Relaxed structures from a DFT study of Y(MeCp)3 adsorbed on bare Cu(111)

They can include metastable forms and reference structures, such as a clean host or a free molecule. Learned potentials proposed many of the starting structures, and made any amorphous part.

A slab (C18Cu108H21Y), relaxed in r2SCAN+rVV10 with the first 54 atoms held:
148
Lattice="13.0813 0 0 -6.5407 11.3288 0 0 0 30" pbc="T T F"
Cu 2.907 0 5
Cu 7.267 0 5
Cu 11.628 0 5
Cu 0.727 1.259 5
Cu 5.087 1.259 5
Cu 9.448 1.259 5
Cu -1.454 2.518 5
Cu 2.907 2.518 5
Cu 7.267 2.518 5
Cu 0.727 3.776 5
Cu 5.087 3.776 5
Cu 9.448 3.776 5
Cu -1.454 5.035 5
Cu 2.907 5.035 5
Cu 7.267 5.035 5
Cu -3.634 6.294 5
Cu 0.727 6.294 5
Cu 5.087 6.294 5
Cu -1.454 7.553 5
Cu 2.907 7.553 5
Cu 7.267 7.553 5
Cu -3.634 8.811 5
Cu 0.727 8.811 5
Cu 5.087 8.811 5
Cu -5.814 10.07 5
Cu -1.454 10.07 5
Cu 2.907 10.07 5
Cu 1.454 0 7.056
Cu 5.814 0 7.056
Cu 10.174 0 7.056
Cu -0.727 1.259 7.056
Cu 3.634 1.259 7.056
Cu 7.994 1.259 7.056
Cu 1.454 2.518 7.056
Cu 5.814 2.518 7.056
Cu 10.174 2.518 7.056
Cu -0.727 3.776 7.056
Cu 3.634 3.776 7.056
Cu 7.994 3.776 7.056
Cu -2.907 5.035 7.056
Cu 1.454 5.035 7.056
Cu 5.814 5.035 7.056
Cu -0.727 6.294 7.056
Cu 3.634 6.294 7.056
Cu 7.994 6.294 7.056
Cu -2.907 7.553 7.056
Cu 1.454 7.553 7.056
Cu 5.814 7.553 7.056
Cu -5.087 8.811 7.056
Cu -0.727 8.811 7.056
Cu 3.634 8.811 7.056
Cu -2.907 10.07 7.056
Cu 1.454 10.07 7.056
Cu 5.814 10.07 7.056
Cu 6.54 1.241 9.111
Cu 10.899 1.245 9.092
Cu 2.171 1.251 9.092
Cu -0.007 2.505 9.101
Cu 4.353 2.506 9.097
Cu 8.717 2.507 9.093
Cu 2.17 3.767 9.099
Cu 6.529 3.769 9.092
Cu 10.893 3.762 9.102
Cu -0.011 5.02 9.098
Cu 4.35 5.026 9.099
Cu 8.711 5.019 9.102
Cu -2.192 6.277 9.095
Cu 2.171 6.279 9.097
Cu 6.532 6.28 9.101
Cu -0.01 7.537 9.096
Cu 4.355 7.54 9.096
Cu 8.712 7.532 9.094
Cu -2.184 8.802 9.112
Cu 2.171 8.797 9.095
Cu 6.535 8.796 9.099
Cu -4.371 10.053 9.091
Cu -0.01 10.066 9.147
Cu 4.359 10.058 9.09
Cu -2.186 11.308 9.107
Cu 2.163 11.319 9.112
Cu 6.537 11.316 9.1
Cu 0.708 1.243 11.143
Cu 5.064 1.258 11.11
Cu 9.46 1.258 11.123
Cu 2.889 2.502 11.137
Cu 7.27 2.536 11.114
Cu 11.62 2.502 11.144
Cu 0.715 3.756 11.141
Cu 5.076 3.764 11.139
Cu 9.442 3.764 11.149
Cu -1.465 5.013 11.143
Cu 2.896 5.013 11.143
Cu 7.257 5.024 11.147
Cu 0.718 6.259 11.137
Cu 5.077 6.273 11.142
Cu 9.434 6.273 11.142
Cu -1.469 7.514 11.127
Cu 2.905 7.52 11.131
Cu 7.252 7.531 11.141
Cu -3.669 8.783 11.124
Cu 0.728 8.757 11.13
Cu 5.08 8.788 11.135
Cu 2.916 10.044 11.107
Cu 7.248 10.049 11.142
Cu -3.681 11.314 11.112
Cu 5.079 11.311 11.137
Cu 7.283 0.002 11.204
Cu -1.495 10.038 11.182
H 5.184 0.946 13.321
C 5.766 0.038 13.447
H 7.869 0.803 13.583
C 0.644 11.294 13.599
H -2.352 9.8 13.715
H 3.107 9.922 13.655
C -1.304 10.071 13.711
C -0.215 9.213 14.002
C 0.981 9.958 13.978
H -0.292 8.16 14.232
H 2.424 8.381 14.186
H 6.416 2.713 14.345
C 2.354 9.464 14.307
H 9.017 2.478 14.726
H 2.644 9.701 15.339
C 6.371 2.418 15.386
C 8.925 2.239 15.788
H 4.184 2.418 15.806
H 9.487 1.316 15.97
Y -0.343 11.117 16.07
C 7.488 2.14 16.199
C 5.195 2.253 16.153
H 9.435 3.03 16.343
H -2.022 8.327 16.33
H 0.642 8.004 16.526
C -1.359 8.868 16.99
C 0.038 8.703 17.089
C 6.994 1.819 17.495
C 5.583 1.907 17.468
H 2.656 9.375 17.796
C -1.742 9.866 17.92
C 0.531 9.59 18.082
H -2.75 10.214 18.101
H 4.917 1.742 18.302
H 7.601 1.597 18.361
C 1.944 9.675 18.567
C -0.58 10.293 18.6
H 2.204 10.683 18.896
H 2.1 9.008 19.42
H -0.537 11.043 19.375

A slab (C18Cu108H21Y), relaxed in r2SCAN+rVV10 with the first 54 atoms held:
148
Lattice="13.0813 0 0 -6.5407 11.3288 0 0 0 30" pbc="T T F"
Cu 2.907 0 5
Cu 7.267 0 5
Cu 11.628 0 5
Cu 0.727 1.259 5
Cu 5.087 1.259 5
Cu 9.448 1.259 5
Cu -1.454 2.518 5
Cu 2.907 2.518 5
Cu 7.267 2.518 5
Cu 0.727 3.776 5
Cu 5.087 3.776 5
Cu 9.448 3.776 5
Cu -1.454 5.035 5
Cu 2.907 5.035 5
Cu 7.267 5.035 5
Cu -3.634 6.294 5
Cu 0.727 6.294 5
Cu 5.087 6.294 5
Cu -1.454 7.553 5
Cu 2.907 7.553 5
Cu 7.267 7.553 5
Cu -3.634 8.811 5
Cu 0.727 8.811 5
Cu 5.087 8.811 5
Cu -5.814 10.07 5
Cu -1.454 10.07 5
Cu 2.907 10.07 5
Cu 1.454 0 7.056
Cu 5.814 0 7.056
Cu 10.174 0 7.056
Cu -0.727 1.259 7.056
Cu 3.634 1.259 7.056
Cu 7.994 1.259 7.056
Cu 1.454 2.518 7.056
Cu 5.814 2.518 7.056
Cu 10.174 2.518 7.056
Cu -0.727 3.776 7.056
Cu 3.634 3.776 7.056
Cu 7.994 3.776 7.056
Cu -2.907 5.035 7.056
Cu 1.454 5.035 7.056
Cu 5.814 5.035 7.056
Cu -0.727 6.294 7.056
Cu 3.634 6.294 7.056
Cu 7.994 6.294 7.056
Cu -2.907 7.553 7.056
Cu 1.454 7.553 7.056
Cu 5.814 7.553 7.056
Cu -5.087 8.811 7.056
Cu -0.727 8.811 7.056
Cu 3.634 8.811 7.056
Cu -2.907 10.07 7.056
Cu 1.454 10.07 7.056
Cu 5.814 10.07 7.056
Cu 6.532 1.248 9.093
Cu 10.894 1.244 9.099
Cu 2.168 1.256 9.089
Cu -0.01 2.506 9.101
Cu 4.347 2.51 9.093
Cu 8.711 2.5 9.099
Cu 2.171 3.768 9.1
Cu 6.529 3.762 9.1
Cu 10.888 3.759 9.094
Cu -0.009 5.021 9.098
Cu 4.352 5.023 9.101
Cu 8.707 5.012 9.09
Cu -2.189 6.284 9.106
Cu 2.174 6.283 9.098
Cu 6.533 6.278 9.098
Cu -0.015 7.538 9.114
Cu 4.358 7.539 9.1
Cu 8.716 7.539 9.098
Cu -2.177 8.801 9.129
Cu 2.178 8.798 9.094
Cu 6.533 8.798 9.099
Cu -4.366 10.056 9.097
Cu -0.017 10.055 9.12
Cu 4.36 10.057 9.097
Cu -2.184 11.309 9.112
Cu 2.177 11.313 9.092
Cu 6.534 11.318 9.099
Cu 2.87 0.009 11.107
Cu 7.273 0.002 11.112
Cu 0.709 1.245 11.143
Cu 9.442 1.241 11.139
Cu 5.077 1.27 11.122
Cu 2.893 2.506 11.142
Cu 7.257 2.503 11.144
Cu 11.614 2.493 11.141
Cu 9.433 3.75 11.142
Cu 0.715 3.754 11.143
Cu 5.074 3.763 11.145
Cu -1.465 4.991 11.128
Cu 2.898 5.016 11.144
Cu 7.251 5.011 11.143
Cu 9.416 6.25 11.113
Cu 0.727 6.259 11.136
Cu 5.078 6.274 11.141
Cu 2.906 7.53 11.14
Cu 7.249 7.529 11.139
Cu -3.663 8.791 11.119
Cu 0.744 8.783 11.123
Cu 5.078 8.791 11.144
Cu 2.907 10.052 11.13
Cu 7.248 10.054 11.14
Cu 5.076 11.309 11.142
Cu -1.464 7.495 11.174
Cu -1.461 10.082 11.203
H -3.459 8.945 13.301
C -2.383 8.894 13.45
C -1.502 10.011 13.596
H -1.782 11.055 13.55
H -2.03 6.709 13.766
C -1.642 7.719 13.761
H 0.938 11.309 13.802
C -0.231 9.52 14.02
C -0.321 8.114 14.076
H 1.892 9.845 14.057
H -4.172 11.058 14.22
H 0.486 7.445 14.338
C 0.968 10.356 14.339
H 4.108 1.672 14.645
C -4.007 10.861 15.273
H 1.04 10.588 15.409
C 4.177 1.487 15.719
H 7.76 9.106 15.658
H 5.238 1.404 15.976
C -4.604 9.827 16.027
C 3.385 0.277 16.114
Y -2.022 9.173 16.07
H 3.801 2.38 16.225
H -0.719 6.2 16.433
H 1.062 8.2 16.676
C -0.811 7.062 17.078
C 0.121 8.114 17.201
C -4.152 9.95 17.362
C -3.248 11.035 17.414
H 0.96 10.72 17.885
C -1.889 7.334 17.955
H -2.759 6.711 18.106
C -0.368 9.04 18.161
H -4.451 9.325 18.191
H 3.795 0.075 18.298
C -1.601 8.54 18.632
C 0.348 10.255 18.662
H -0.347 11.007 19.04
H -2.226 9.017 19.372
H 1.023 9.996 19.482

A slab (C18Cu108H21Y), relaxed in r2SCAN+rVV10 with the first 54 atoms held:
148
Lattice="13.0813 0 0 -6.5407 11.3288 0 0 0 30" pbc="T T F"
Cu 2.907 0 5
Cu 7.267 0 5
Cu 11.628 0 5
Cu 0.727 1.259 5
Cu 5.087 1.259 5
Cu 9.448 1.259 5
Cu -1.454 2.518 5
Cu 2.907 2.518 5
Cu 7.267 2.518 5
Cu 0.727 3.776 5
Cu 5.087 3.776 5
Cu 9.448 3.776 5
Cu -1.454 5.035 5
Cu 2.907 5.035 5
Cu 7.267 5.035 5
Cu -3.634 6.294 5
Cu 0.727 6.294 5
Cu 5.087 6.294 5
Cu -1.454 7.553 5
Cu 2.907 7.553 5
Cu 7.267 7.553 5
Cu -3.634 8.811 5
Cu 0.727 8.811 5
Cu 5.087 8.811 5
Cu -5.814 10.07 5
Cu -1.454 10.07 5
Cu 2.907 10.07 5
Cu 1.454 0 7.056
Cu 5.814 0 7.056
Cu 10.174 0 7.056
Cu -0.727 1.259 7.056
Cu 3.634 1.259 7.056
Cu 7.994 1.259 7.056
Cu 1.454 2.518 7.056
Cu 5.814 2.518 7.056
Cu 10.174 2.518 7.056
Cu -0.727 3.776 7.056
Cu 3.634 3.776 7.056
Cu 7.994 3.776 7.056
Cu -2.907 5.035 7.056
Cu 1.454 5.035 7.056
Cu 5.814 5.035 7.056
Cu -0.727 6.294 7.056
Cu 3.634 6.294 7.056
Cu 7.994 6.294 7.056
Cu -2.907 7.553 7.056
Cu 1.454 7.553 7.056
Cu 5.814 7.553 7.056
Cu -5.087 8.811 7.056
Cu -0.727 8.811 7.056
Cu 3.634 8.811 7.056
Cu -2.907 10.07 7.056
Cu 1.454 10.07 7.056
Cu 5.814 10.07 7.056
Cu 2.174 1.247 9.1
Cu 6.533 1.248 9.097
Cu 10.89 1.249 9.103
Cu -0.005 2.505 9.097
Cu 4.351 2.51 9.095
Cu 8.715 2.504 9.104
Cu 2.171 3.764 9.101
Cu 6.531 3.767 9.097
Cu 10.893 3.766 9.099
Cu -0.01 5.019 9.101
Cu 4.351 5.024 9.101
Cu 8.712 5.023 9.098
Cu -2.188 6.277 9.1
Cu 2.167 6.277 9.092
Cu 6.533 6.282 9.101
Cu -0.008 7.535 9.096
Cu 4.354 7.537 9.092
Cu 8.714 7.538 9.101
Cu -2.19 8.791 9.094
Cu 2.179 8.807 9.115
Cu 6.539 8.8 9.092
Cu -4.364 10.056 9.099
Cu -0.008 10.056 9.095
Cu 4.344 10.056 9.113
Cu -2.19 11.317 9.094
Cu 2.179 11.312 9.136
Cu 6.539 11.315 9.091
Cu 0.72 1.244 11.141
Cu 5.059 1.248 11.124
Cu 2.892 2.5 11.14
Cu 7.251 2.508 11.13
Cu 11.628 2.513 11.135
Cu 0.716 3.76 11.144
Cu 5.074 3.758 11.141
Cu 9.44 3.772 11.141
Cu -1.463 5.02 11.146
Cu 2.895 5.01 11.143
Cu 7.257 5.016 11.141
Cu 0.715 6.272 11.144
Cu 5.079 6.268 11.144
Cu 9.438 6.275 11.142
Cu -1.469 7.53 11.144
Cu 2.903 7.505 11.116
Cu 7.262 7.529 11.143
Cu -3.648 8.79 11.141
Cu 0.699 8.779 11.118
Cu 5.099 8.773 11.114
Cu -1.488 10.045 11.118
Cu 7.26 10.049 11.139
Cu -3.651 11.31 11.139
Cu 0.681 11.316 11.122
Cu 5.103 11.319 11.109
Cu 9.444 1.269 11.16
Cu 2.907 10.043 11.206
H 3.596 9.391 13.432
C 2.886 10.205 13.52
H 0.906 9.151 13.589
C 1.471 10.07 13.675
C 9.752 0.238 13.807
H 10.746 0.665 13.799
H 5.696 1.182 13.757
C 7.473 0.004 14.034
H -1.147 10.794 14.025
C 8.553 0.923 14.079
C 6.033 0.302 14.316
H 8.469 1.974 14.312
H 2.525 7.446 14.402
H -0.109 7.487 14.842
H 5.855 0.515 15.376
C 2.56 7.737 15.445
H 4.739 8.014 15.808
C 0.015 7.578 15.923
Y 2.416 10.367 16.14
C 3.724 8.046 16.182
C 1.438 7.87 16.289
H -0.677 8.347 16.279
H 10.16 2.066 16.418
H -0.311 6.632 16.363
H 7.484 1.945 16.628
C 9.601 1.418 17.078
C 8.196 1.348 17.181
C 3.331 8.34 17.509
C 1.922 8.245 17.573
H 5.749 0.071 17.851
C 10.149 0.49 17.995
H 11.201 0.313 18.169
C 7.863 0.383 18.17
H 3.992 8.587 18.326
H 1.313 8.388 18.455
C 6.487 0.053 18.657
C 2.536 11.2 18.677
H -0.089 10.397 19.124
H 6.154 0.78 19.404
H 2.622 10.446 19.445

A slab (C18Cu108H21Y), relaxed in r2SCAN+rVV10 with the first 54 atoms held:
148
Lattice="13.0813 0 0 -6.5407 11.3288 0 0 0 30" pbc="T T F"
Cu 2.907 0 5
Cu 7.267 0 5
Cu 11.628 0 5
Cu 0.727 1.259 5
Cu 5.087 1.259 5
Cu 9.448 1.259 5
Cu -1.454 2.518 5
Cu 2.907 2.518 5
Cu 7.267 2.518 5
Cu 0.727 3.776 5
Cu 5.087 3.776 5
Cu 9.448 3.776 5
Cu -1.454 5.035 5
Cu 2.907 5.035 5
Cu 7.267 5.035 5
Cu -3.634 6.294 5
Cu 0.727 6.294 5
Cu 5.087 6.294 5
Cu -1.454 7.553 5
Cu 2.907 7.553 5
Cu 7.267 7.553 5
Cu -3.634 8.811 5
Cu 0.727 8.811 5
Cu 5.087 8.811 5
Cu -5.814 10.07 5
Cu -1.454 10.07 5
Cu 2.907 10.07 5
Cu 1.454 0 7.056
Cu 5.814 0 7.056
Cu 10.174 0 7.056
Cu -0.727 1.259 7.056
Cu 3.634 1.259 7.056
Cu 7.994 1.259 7.056
Cu 1.454 2.518 7.056
Cu 5.814 2.518 7.056
Cu 10.174 2.518 7.056
Cu -0.727 3.776 7.056
Cu 3.634 3.776 7.056
Cu 7.994 3.776 7.056
Cu -2.907 5.035 7.056
Cu 1.454 5.035 7.056
Cu 5.814 5.035 7.056
Cu -0.727 6.294 7.056
Cu 3.634 6.294 7.056
Cu 7.994 6.294 7.056
Cu -2.907 7.553 7.056
Cu 1.454 7.553 7.056
Cu 5.814 7.553 7.056
Cu -5.087 8.811 7.056
Cu -0.727 8.811 7.056
Cu 3.634 8.811 7.056
Cu -2.907 10.07 7.056
Cu 1.454 10.07 7.056
Cu 5.814 10.07 7.056
Cu 2.176 1.245 9.097
Cu 6.534 1.246 9.101
Cu 10.89 1.242 9.092
Cu -0.004 2.505 9.104
Cu 4.357 2.505 9.097
Cu 8.713 2.498 9.092
Cu 2.171 3.76 9.103
Cu 6.536 3.762 9.101
Cu 10.898 3.772 9.114
Cu -0.009 5.017 9.142
Cu 4.359 5.022 9.093
Cu 8.712 5.022 9.093
Cu -2.182 6.272 9.111
Cu 2.171 6.281 9.102
Cu 6.536 6.281 9.1
Cu -0.005 7.539 9.098
Cu 4.356 7.538 9.095
Cu 8.712 7.545 9.092
Cu -2.191 8.804 9.091
Cu 2.174 8.801 9.096
Cu 6.533 8.799 9.1
Cu -4.37 10.06 9.101
Cu -0.01 10.06 9.096
Cu 4.351 10.054 9.1
Cu -2.188 11.318 9.101
Cu 2.171 11.313 9.101
Cu 6.529 11.313 9.095
Cu 0.725 1.213 11.127
Cu 5.081 1.237 11.142
Cu 9.434 1.237 11.14
Cu 2.915 2.484 11.137
Cu 7.253 2.495 11.142
Cu 11.612 2.475 11.11
Cu 9.411 3.75 11.117
Cu 5.08 3.756 11.141
Cu 2.911 5.013 11.117
Cu 7.251 5.016 11.143
Cu 0.728 6.303 11.146
Cu 5.079 6.275 11.136
Cu 9.412 6.285 11.117
Cu 2.907 7.546 11.129
Cu 7.251 7.535 11.143
Cu -1.474 7.565 11.109
Cu -3.648 8.795 11.141
Cu 0.723 8.813 11.132
Cu 5.077 8.793 11.141
Cu 7.256 10.045 11.141
Cu -1.463 10.057 11.143
Cu 2.898 10.054 11.146
Cu -3.64 11.305 11.143
Cu 0.718 11.312 11.144
Cu 5.076 11.303 11.14
Cu 0.75 3.721 11.166
Cu -1.475 5.023 11.197
H -2.288 5.292 13.423
C -1.224 5.102 13.499
H -1.127 2.866 13.629
C -0.619 3.822 13.687
H 3.102 5.704 13.681
C -0.208 6.083 13.726
H -0.344 7.155 13.707
C 0.749 4.022 13.967
C 1.003 5.417 14.04
H 1.473 3.243 14.157
H 2.256 7.149 14.232
C 2.313 6.066 14.353
H -2.655 7.412 14.566
H -0.568 8.959 15.248
H 2.648 5.848 15.372
C -2.532 7.057 15.581
H 9.036 5.429 15.719
H 0.217 1.934 16.137
Y -0.772 5.056 16.121
C -3.258 6.006 16.185
C -0.685 8.728 16.308
H 2.203 3.702 16.52
C -1.611 7.57 16.519
H 0.308 8.549 16.73
H -1.076 9.628 16.792
C 0.229 2.73 16.866
C 1.269 3.664 17.062
C -2.812 5.885 17.523
C -1.791 6.841 17.726
C -0.793 3.019 17.801
H 11.362 2.475 17.919
H 2.362 6.114 17.956
C 0.903 4.531 18.126
H 9.892 5.188 18.257
C -0.365 4.113 18.586
H -1.26 7.02 18.65
C 1.75 5.617 18.713
H 1.145 6.376 19.211
H -0.92 4.572 19.391
H 2.439 5.211 19.459

A slab (C18Cu108H21Y), relaxed in rev-vdW-DF2 with the first 54 atoms held:
148
Lattice="13.2553 0 0 -6.6277 11.4794 0 0 0 30.399" pbc="T T F"
Cu 2.946 0 5.066
Cu 7.364 0 5.066
Cu 11.783 0 5.066
Cu 0.737 1.276 5.066
Cu 5.155 1.276 5.066
Cu 9.574 1.276 5.066
Cu -1.473 2.551 5.066
Cu 2.946 2.551 5.066
Cu 7.364 2.551 5.066
Cu 0.737 3.826 5.066
Cu 5.155 3.826 5.066
Cu 9.574 3.826 5.066
Cu -1.473 5.102 5.066
Cu 2.946 5.102 5.066
Cu 7.364 5.102 5.066
Cu -3.682 6.378 5.066
Cu 0.737 6.378 5.066
Cu 5.155 6.378 5.066
Cu -1.473 7.654 5.066
Cu 2.946 7.654 5.066
Cu 7.364 7.654 5.066
Cu -3.682 8.928 5.066
Cu 0.737 8.928 5.066
Cu 5.155 8.928 5.066
Cu -5.891 10.204 5.066
Cu -1.473 10.204 5.066
Cu 2.946 10.204 5.066
Cu 1.473 0 7.15
Cu 5.891 0 7.15
Cu 10.309 0 7.15
Cu -0.737 1.276 7.15
Cu 3.682 1.276 7.15
Cu 8.1 1.276 7.15
Cu 1.473 2.551 7.15
Cu 5.891 2.551 7.15
Cu 10.309 2.551 7.15
Cu -0.737 3.826 7.15
Cu 3.682 3.826 7.15
Cu 8.1 3.826 7.15
Cu -2.946 5.102 7.15
Cu 1.473 5.102 7.15
Cu 5.891 5.102 7.15
Cu -0.737 6.378 7.15
Cu 3.682 6.378 7.15
Cu 8.1 6.378 7.15
Cu -2.946 7.654 7.15
Cu 1.473 7.654 7.15
Cu 5.891 7.654 7.15
Cu -5.155 8.928 7.15
Cu -0.737 8.928 7.15
Cu 3.682 8.928 7.15
Cu -2.946 10.204 7.15
Cu 1.473 10.204 7.15
Cu 5.891 10.204 7.15
Cu 2.199 1.262 9.213
Cu 6.624 1.252 9.226
Cu 11.039 1.258 9.213
Cu -0.01 2.533 9.22
Cu 4.406 2.539 9.209
Cu 8.829 2.537 9.214
Cu 2.197 3.811 9.219
Cu 6.615 3.813 9.214
Cu 11.035 3.808 9.221
Cu -0.013 5.083 9.217
Cu 4.407 5.087 9.219
Cu 8.826 5.083 9.221
Cu -2.222 6.357 9.215
Cu 2.199 6.358 9.217
Cu 6.618 6.36 9.22
Cu -0.01 7.633 9.216
Cu 4.411 7.636 9.216
Cu 8.828 7.631 9.215
Cu -2.215 8.915 9.229
Cu 2.2 8.907 9.214
Cu 6.621 8.91 9.218
Cu -4.429 10.184 9.213
Cu 4.415 10.188 9.208
Cu -2.216 11.455 9.221
Cu 2.191 11.465 9.23
Cu 6.622 11.462 9.218
Cu -0.007 10.191 9.257
Cu 5.125 1.274 11.244
Cu 0.718 1.25 11.292
Cu 9.572 1.262 11.277
Cu 2.926 2.527 11.29
Cu 7.355 2.549 11.274
Cu 11.769 2.526 11.292
Cu 0.721 3.797 11.29
Cu 5.14 3.804 11.292
Cu 9.561 3.804 11.297
Cu -1.488 5.072 11.293
Cu 2.932 5.072 11.292
Cu 7.351 5.08 11.295
Cu 0.725 6.335 11.288
Cu 5.143 6.349 11.291
Cu 9.558 6.351 11.293
Cu -1.489 7.611 11.274
Cu 2.942 7.614 11.284
Cu 7.35 7.625 11.291
Cu -3.709 8.898 11.279
Cu 0.741 8.866 11.285
Cu 5.146 8.898 11.283
Cu -1.495 10.173 11.316
Cu 2.947 10.171 11.252
Cu 7.346 10.177 11.291
Cu -3.717 11.455 11.269
Cu 0.733 11.471 11.348
Cu 5.143 11.455 11.284
H 4.915 0.311 13.617
H 3.262 10.339 13.635
H 7.547 0.931 13.84
C -0.898 11.084 13.769
C 0.492 11.411 13.887
H -1.971 9.129 14.044
C -1.039 9.693 14.049
C 0.256 9.17 14.307
C 1.198 10.226 14.268
H 0.483 8.133 14.546
C 2.666 10.129 14.546
H 5.686 2.37 14.67
H 2.946 9.124 14.893
H 8.323 2.72 15.053
H 3.001 10.865 15.298
C 5.722 2.065 15.715
H 3.608 1.458 16.125
C 8.232 2.607 16.143
Y -0.355 10.952 16.379
C 4.632 1.575 16.478
H 9.049 1.951 16.486
C 6.876 2.093 16.535
H 8.417 3.599 16.585
H -1.193 7.792 16.669
H 1.471 8.229 16.805
C -0.69 8.506 17.319
C 0.704 8.739 17.384
C 5.098 1.333 17.797
C 6.483 1.637 17.83
H 3.028 10.226 17.983
C -1.318 9.363 18.262
C 0.952 9.738 18.37
H -2.386 9.414 18.471
H 4.496 0.982 18.632
H 7.132 1.58 18.702
C 2.301 10.226 18.811
C -0.303 10.102 18.92
H 2.253 11.245 19.223
H 2.716 9.576 19.599
H -0.456 10.839 19.704

A slab (C18Cu108H21Y), relaxed in vdW-DF2 with the first 54 atoms held:
148
Lattice="13.7917 0 0 -6.8958 11.9439 0 0 0 31.629" pbc="T T F"
Cu 3.065 0 5.271
Cu 7.662 0 5.271
Cu 12.259 0 5.271
Cu 0.766 1.327 5.271
Cu 5.363 1.327 5.271
Cu 9.961 1.327 5.271
Cu -1.533 2.655 5.271
Cu 3.065 2.655 5.271
Cu 7.662 2.655 5.271
Cu 0.767 3.981 5.271
Cu 5.363 3.981 5.271
Cu 9.961 3.981 5.271
Cu -1.533 5.308 5.271
Cu 3.065 5.308 5.271
Cu 7.662 5.308 5.271
Cu -3.831 6.636 5.271
Cu 0.766 6.636 5.271
Cu 5.363 6.636 5.271
Cu -1.533 7.963 5.271
Cu 3.065 7.963 5.271
Cu 7.662 7.963 5.271
Cu -3.831 9.289 5.271
Cu 0.767 9.289 5.271
Cu 5.363 9.289 5.271
Cu -6.13 10.617 5.271
Cu -1.533 10.617 5.271
Cu 3.065 10.617 5.271
Cu 1.533 0 7.439
Cu 6.13 0 7.439
Cu 10.726 0 7.439
Cu -0.766 1.327 7.439
Cu 3.831 1.327 7.439
Cu 8.428 1.327 7.439
Cu 1.533 2.655 7.439
Cu 6.13 2.655 7.439
Cu 10.726 2.655 7.439
Cu -0.766 3.981 7.439
Cu 3.831 3.981 7.439
Cu 8.428 3.981 7.439
Cu -3.065 5.308 7.439
Cu 1.533 5.308 7.439
Cu 6.13 5.308 7.439
Cu -0.767 6.636 7.439
Cu 3.831 6.636 7.439
Cu 8.428 6.636 7.439
Cu -3.065 7.963 7.439
Cu 1.533 7.963 7.439
Cu 6.13 7.963 7.439
Cu -5.363 9.289 7.439
Cu -0.767 9.289 7.439
Cu 3.831 9.289 7.439
Cu -3.065 10.617 7.439
Cu 1.533 10.617 7.439
Cu 6.13 10.617 7.439
Cu 2.281 1.302 9.586
Cu 6.883 1.296 9.587
Cu 11.481 1.299 9.585
Cu -0.016 2.627 9.591
Cu 4.577 2.635 9.579
Cu 9.181 2.629 9.584
Cu 2.28 3.956 9.59
Cu 6.876 3.959 9.584
Cu 11.476 3.953 9.591
Cu -0.018 5.28 9.591
Cu 4.579 5.284 9.591
Cu 9.177 5.28 9.592
Cu -2.317 6.606 9.591
Cu 2.28 6.607 9.59
Cu 6.879 6.608 9.591
Cu -0.019 7.931 9.588
Cu 4.581 7.935 9.589
Cu 9.177 7.932 9.59
Cu -2.316 9.258 9.591
Cu 2.282 9.259 9.585
Cu 6.88 9.261 9.59
Cu -4.616 10.585 9.586
Cu -0.017 10.589 9.602
Cu 4.585 10.589 9.584
Cu -2.317 11.911 9.584
Cu 2.28 11.916 9.592
Cu 6.882 11.916 9.589
Cu 5.324 1.303 11.699
Cu 9.943 1.292 11.736
Cu 7.64 2.629 11.727
Cu 3.043 7.916 11.75
Cu 0.746 9.23 11.742
Cu 5.341 9.246 11.748
Cu -1.569 10.567 11.743
Cu 3.05 10.569 11.728
Cu -3.869 11.903 11.736
Cu 5.34 11.903 11.748
Cu 0.739 1.286 11.752
Cu 3.036 2.615 11.751
Cu 12.234 2.613 11.754
Cu 0.74 3.939 11.751
Cu 5.338 3.942 11.754
Cu 9.936 3.941 11.757
Cu -1.559 5.265 11.754
Cu 3.04 5.266 11.753
Cu 7.637 5.269 11.757
Cu 0.741 6.588 11.755
Cu 5.339 6.593 11.753
Cu 9.935 6.593 11.755
Cu -1.559 7.916 11.753
Cu 7.637 7.92 11.753
Cu -3.862 9.246 11.751
Cu 7.635 10.574 11.752
Cu 0.745 11.903 11.756
H 5.142 0.439 14.409
H 7.796 0.994 14.422
H 3.063 10.317 14.454
C 7.334 0.067 14.724
C -0.962 11.721 14.725
H 5.815 2.754 15.132
H 8.477 3.153 15.103
C -1.131 10.407 15.249
C 1.134 10.877 15.254
H -2.069 9.881 15.355
C 2.633 10.732 15.374
C 0.157 9.886 15.545
H 3.121 11.697 15.539
H 0.361 8.908 15.955
C 5.981 2.669 16.197
C 8.534 3.241 16.191
H 2.912 10.06 16.189
H 8.773 4.284 16.419
H 9.384 2.639 16.532
C 7.233 2.828 16.845
H 3.937 2.226 16.989
C 4.992 2.371 17.175
Y 6.602 0.162 17.309
C 7.008 2.644 18.248
H 1.505 9.426 18.187
H -1.158 9.09 18.413
C 5.624 2.384 18.452
C 0.824 10.076 18.714
C -0.58 9.897 18.836
H 3.236 11.583 18.767
H 7.755 2.754 19.022
H 5.136 2.237 19.402
C 1.199 11.248 19.442
C -1.085 10.959 19.645
C 2.609 11.756 19.647
H 9.519 0.882 19.868
H -2.112 11.093 19.949
C 0.015 11.772 20.031
H 3.092 11.247 20.487
H 6.859 0.71 20.651

The free adsorbate (C18H21Y), relaxed in rev-vdW-DF2:
40
C18H21Y
Y 0.672 -0.271 -0.091
C 1.015 2.118 1.011
C 0.329 1.375 2.016
C -1.047 1.663 2.542
C 1.229 0.391 2.493
C 2.442 0.496 1.769
C 2.315 1.582 0.862
H 0.605 2.972 0.475
H -1.018 2.443 3.321
H -1.721 2.028 1.751
H -1.505 0.771 2.992
H 1.011 -0.34 3.267
H 3.329 -0.118 1.914
H 3.084 1.937 0.179
C 1.075 1.548 -2.079
C -0.3 1.209 -2.123
C -1.46 2.136 -1.904
C -0.382 -0.156 -2.523
C 0.93 -0.653 -2.704
C 1.836 0.401 -2.409
H 1.475 2.522 -1.809
H -1.193 2.974 -1.245
H -2.323 1.616 -1.459
H -1.806 2.569 -2.857
H -1.307 -0.706 -2.687
H 1.2 -1.659 -3.017
H 2.922 0.348 -2.47
C -0.575 -1.984 1.505
C -1.299 -2.072 0.279
C -2.734 -1.685 0.073
C -0.444 -2.69 -0.666
C 0.805 -2.947 -0.049
C 0.716 -2.526 1.305
H -0.971 -1.591 2.439
H -3.412 -2.499 0.379
H -2.949 -1.464 -0.983
H -3.01 -0.799 0.667
H -0.698 -2.903 -1.701
H 1.664 -3.424 -0.517
H 1.501 -2.611 2.053
